Relaxed structures: P4/mmm CoPt(100) on R-3m MgAl2Se4(0001)

5 cells of CoPt(100) on 4 of MgAl2Se4(0001), with [001] along [1-210]; the film is strained by +4.4% and +0.5% in the plane and −2.7% along its normal. The learned potential PET-MAD placed the film on the substrate, for up to three pairs of terminations. DFT then relaxed up to 6 Å on each side of the interface, with the rest of the substrate held and the rest of the film rigid, and the same atoms of each slab alone.

The interface (16 Al, 25 Co, 8 Mg, 25 Pt and 32 Se atoms), relaxed in r2SCAN+rVV10:
106
Lattice="3.8742 0 0 0 13.4205 0 0 0 50.4" pbc="T T F"
Se 1.94 1.104 7.204
Se 0.003 4.459 7.204
Se 1.94 7.814 7.204
Se 0.003 11.169 7.204
Al 0.003 2.222 8.263
Al 1.94 5.577 8.263
Al 0.003 8.932 8.263
Al 1.94 12.288 8.263
Se 0.001 2.236 10.547
Se 1.938 5.591 10.547
Se 0.001 8.946 10.547
Se 1.938 12.301 10.547
Mg 1.937 1.118 11.981
Mg 0 4.473 11.981
Mg 1.937 7.829 11.981
Mg 0 11.184 11.981
Se 0 0 13.413
Se 1.937 3.355 13.413
Se 0 6.71 13.413
Se 1.937 10.065 13.413
Al 0 0 15.698
Al 1.937 3.355 15.698
Al 0 6.71 15.698
Al 1.937 10.065 15.698
Se 1.937 1.118 16.75
Se 0 4.473 16.75
Se 1.937 7.829 16.75
Se 0 11.184 16.75
Se 0 0 20.068
Se 1.937 3.355 20.068
Se 0 6.71 20.068
Se 1.937 10.065 20.068
Al 1.937 1.118 21.12
Al 0 4.473 21.12
Al 1.937 7.829 21.12
Al 0 11.184 21.12
Se 1.937 1.118 23.405
Se 0 4.473 23.405
Se 1.937 7.829 23.405
Se 0 11.184 23.405
Mg 0 0 24.838
Mg 1.937 3.355 24.838
Mg 0 6.71 24.838
Mg 1.937 10.065 24.838
Se 0.009 2.24 26.226
Se 1.922 5.591 26.225
Se 0.01 8.94 26.253
Se 1.918 12.3 26.261
Al 3.864 2.214 28.498
Al 1.878 5.557 28.497
Al 0.002 8.92 28.53
Al 1.885 12.292 28.54
Se 1.95 3.335 29.53
Se 3.787 0.016 29.567
Se 3.789 6.659 29.555
Se 1.966 10.043 29.579
Co 2.838 6.051 31.849
Co 2.831 0.651 31.87
Co 2.83 3.337 31.85
Co 2.841 8.709 31.955
Co 2.837 11.351 31.976
Pt 0.888 4.683 32.844
Pt 0.888 1.988 32.855
Pt 0.918 7.359 32.882
Pt 0.885 10.027 32.91
Pt 0.908 12.735 32.87
Co 2.838 0.619 34.322
Co 2.836 3.32 34.272
Co 2.834 5.978 34.306
Co 2.822 8.666 34.366
Co 2.822 11.372 34.354
Pt 0.901 1.954 35.541
Pt 0.902 4.623 35.537
Pt 0.887 7.308 35.557
Pt 0.885 9.999 35.572
Pt 0.89 12.686 35.558
Co 2.829 0.599 36.877
Co 2.829 3.283 36.877
Co 2.829 5.967 36.877
Co 2.829 8.651 36.877
Co 2.829 11.335 36.877
Pt 0.892 1.941 38.178
Pt 0.892 4.625 38.178
Pt 0.892 7.309 38.178
Pt 0.892 9.993 38.178
Pt 0.892 12.677 38.178
Co 2.829 0.599 39.478
Co 2.829 3.283 39.478
Co 2.829 5.967 39.478
Co 2.829 8.651 39.478
Co 2.829 11.335 39.478
Pt 0.892 1.941 40.778
Pt 0.892 4.625 40.778
Pt 0.892 7.309 40.778
Pt 0.892 9.993 40.778
Pt 0.892 12.677 40.778
Co 2.829 0.599 42.078
Co 2.829 3.283 42.078
Co 2.829 5.967 42.078
Co 2.829 8.651 42.078
Co 2.829 11.335 42.078
Pt 0.892 1.941 43.379
Pt 0.892 4.625 43.379
Pt 0.892 7.309 43.379
Pt 0.892 9.993 43.379
Pt 0.892 12.677 43.379

The strained slab of P4/mmm CoPt(100) alone (25 Co and 25 Pt atoms), relaxed in r2SCAN+rVV10:
50
Lattice="3.8742 0 0 0 13.4205 0 0 0 25.6" pbc="T T F"
Co 2.816 0.636 7.178
Co 2.816 3.32 7.178
Co 2.816 6.004 7.178
Co 2.816 8.689 7.178
Co 2.816 11.373 7.178
Pt 0.878 1.977 8.125
Pt 0.878 4.661 8.125
Pt 0.878 7.345 8.125
Pt 0.878 10.029 8.125
Pt 0.878 12.713 8.125
Co 2.816 0.622 9.599
Co 2.816 3.306 9.599
Co 2.816 5.99 9.599
Co 2.816 8.674 9.599
Co 2.816 11.358 9.599
Pt 0.878 1.97 10.821
Pt 0.878 4.654 10.821
Pt 0.878 7.338 10.821
Pt 0.878 10.022 10.821
Pt 0.878 12.706 10.821
Co 2.815 0.626 12.15
Co 2.815 3.31 12.15
Co 2.815 5.994 12.15
Co 2.815 8.678 12.15
Co 2.815 11.362 12.15
Pt 0.878 1.968 13.45
Pt 0.878 4.652 13.45
Pt 0.878 7.336 13.45
Pt 0.878 10.02 13.45
Pt 0.878 12.704 13.45
Co 2.815 0.626 14.751
Co 2.815 3.31 14.751
Co 2.815 5.994 14.751
Co 2.815 8.678 14.751
Co 2.815 11.362 14.751
Pt 0.878 1.968 16.051
Pt 0.878 4.652 16.051
Pt 0.878 7.336 16.051
Pt 0.878 10.02 16.051
Pt 0.878 12.704 16.051
Co 2.815 0.626 17.351
Co 2.815 3.31 17.351
Co 2.815 5.994 17.351
Co 2.815 8.678 17.351
Co 2.815 11.362 17.351
Pt 0.878 1.968 18.651
Pt 0.878 4.652 18.651
Pt 0.878 7.336 18.651
Pt 0.878 10.02 18.651
Pt 0.878 12.704 18.651

The interface (16 Al, 25 Co, 8 Mg, 25 Pt and 32 Se atoms), relaxed in r2SCAN+rVV10:
106
Lattice="3.8742 0 0 0 13.4205 0 0 0 50.4" pbc="T T F"
Se 1.94 1.104 7.038
Se 0.003 4.459 7.038
Se 1.94 7.814 7.038
Se 0.003 11.169 7.038
Al 0.003 2.222 8.098
Al 1.94 5.577 8.098
Al 0.003 8.932 8.098
Al 1.94 12.288 8.098
Se 0.001 2.236 10.381
Se 1.938 5.591 10.381
Se 0.001 8.946 10.381
Se 1.938 12.301 10.381
Mg 1.937 1.118 11.815
Mg 0 4.473 11.815
Mg 1.937 7.829 11.815
Mg 0 11.184 11.815
Se 0 0 13.248
Se 1.937 3.355 13.248
Se 0 6.71 13.248
Se 1.937 10.065 13.248
Al 0 0 15.533
Al 1.937 3.355 15.533
Al 0 6.71 15.533
Al 1.937 10.065 15.533
Se 1.937 1.118 16.585
Se 0 4.473 16.585
Se 1.937 7.829 16.585
Se 0 11.184 16.585
Se 0 0 19.903
Se 1.937 3.355 19.903
Se 0 6.71 19.903
Se 1.937 10.065 19.903
Al 1.937 1.118 20.955
Al 0 4.473 20.955
Al 1.937 7.829 20.955
Al 0 11.184 20.955
Se 1.937 1.118 23.24
Se 0 4.473 23.24
Se 1.937 7.829 23.24
Se 0 11.184 23.24
Mg 0 0 24.672
Mg 1.937 3.355 24.672
Mg 0 6.71 24.672
Mg 1.937 10.065 24.672
Se 3.864 2.24 26.054
Se 1.943 5.59 26.065
Se 3.865 8.943 26.12
Se 1.949 12.301 26.116
Al 3.865 2.225 28.324
Al 1.925 5.572 28.341
Al 3.87 8.925 28.407
Al 1.925 12.293 28.405
Se 1.907 3.343 29.334
Se 0.019 0.045 29.395
Se 0.007 6.651 29.382
Se 1.904 10.046 29.457
Pt 0.983 0.608 31.688
Pt 1.063 3.33 31.676
Pt 0.972 6.054 31.662
Pt 1.073 8.72 31.696
Pt 1.096 11.36 31.678
Co 2.957 1.987 32.997
Co 2.956 4.676 32.997
Co 2.982 7.369 33.029
Co 2.98 10.043 33.037
Co 2.989 12.706 33.019
Pt 1.078 0.657 34.295
Pt 0.984 3.328 34.278
Pt 1.067 6.006 34.276
Pt 1.026 8.691 34.302
Pt 1.026 11.395 34.295
Co 2.972 2.016 35.638
Co 2.967 4.66 35.629
Co 2.971 7.351 35.636
Co 2.969 10.054 35.635
Co 2.974 12.719 35.638
Pt 1.033 0.653 36.914
Pt 1.033 3.337 36.914
Pt 1.033 6.021 36.914
Pt 1.033 8.706 36.914
Pt 1.033 11.39 36.914
Co 2.97 1.995 38.215
Co 2.97 4.679 38.215
Co 2.97 7.364 38.215
Co 2.97 10.048 38.215
Co 2.97 12.732 38.215
Pt 1.033 0.653 39.515
Pt 1.033 3.337 39.515
Pt 1.033 6.021 39.515
Pt 1.033 8.706 39.515
Pt 1.033 11.39 39.515
Co 2.97 1.995 40.815
Co 2.97 4.679 40.815
Co 2.97 7.364 40.815
Co 2.97 10.048 40.815
Co 2.97 12.732 40.815
Pt 1.033 0.653 42.116
Pt 1.033 3.337 42.116
Pt 1.033 6.021 42.116
Pt 1.033 8.706 42.116
Pt 1.033 11.39 42.116
Co 2.97 1.995 43.416
Co 2.97 4.679 43.416
Co 2.97 7.364 43.416
Co 2.97 10.048 43.416
Co 2.97 12.732 43.416

The strained slab of P4/mmm CoPt(100) alone (25 Co and 25 Pt atoms), relaxed in r2SCAN+rVV10:
50
Lattice="3.8742 0 0 0 13.4205 0 0 0 25.6" pbc="T T F"
Pt 1.034 0.645 6.942
Pt 1.034 3.33 6.942
Pt 1.034 6.014 6.942
Pt 1.034 8.698 6.942
Pt 1.034 11.382 6.942
Co 2.971 1.987 8.221
Co 2.971 4.671 8.221
Co 2.971 7.356 8.221
Co 2.971 10.04 8.221
Co 2.971 12.724 8.221
Pt 1.034 0.645 9.541
Pt 1.034 3.329 9.541
Pt 1.034 6.013 9.541
Pt 1.034 8.698 9.541
Pt 1.034 11.382 9.541
Co 2.971 1.989 10.879
Co 2.971 4.673 10.879
Co 2.971 7.357 10.879
Co 2.971 10.041 10.879
Co 2.971 12.725 10.879
Pt 1.034 0.648 12.15
Pt 1.034 3.332 12.15
Pt 1.034 6.016 12.15
Pt 1.034 8.7 12.15
Pt 1.034 11.384 12.15
Co 2.971 1.99 13.45
Co 2.971 4.674 13.45
Co 2.971 7.358 13.45
Co 2.971 10.042 13.45
Co 2.971 12.726 13.45
Pt 1.034 0.648 14.751
Pt 1.034 3.332 14.751
Pt 1.034 6.016 14.751
Pt 1.034 8.7 14.751
Pt 1.034 11.384 14.751
Co 2.971 1.99 16.051
Co 2.971 4.674 16.051
Co 2.971 7.358 16.051
Co 2.971 10.042 16.051
Co 2.971 12.726 16.051
Pt 1.034 0.648 17.351
Pt 1.034 3.332 17.351
Pt 1.034 6.016 17.351
Pt 1.034 8.7 17.351
Pt 1.034 11.384 17.351
Co 2.971 1.99 18.651
Co 2.971 4.674 18.651
Co 2.971 7.358 18.651
Co 2.971 10.042 18.651
Co 2.971 12.726 18.651
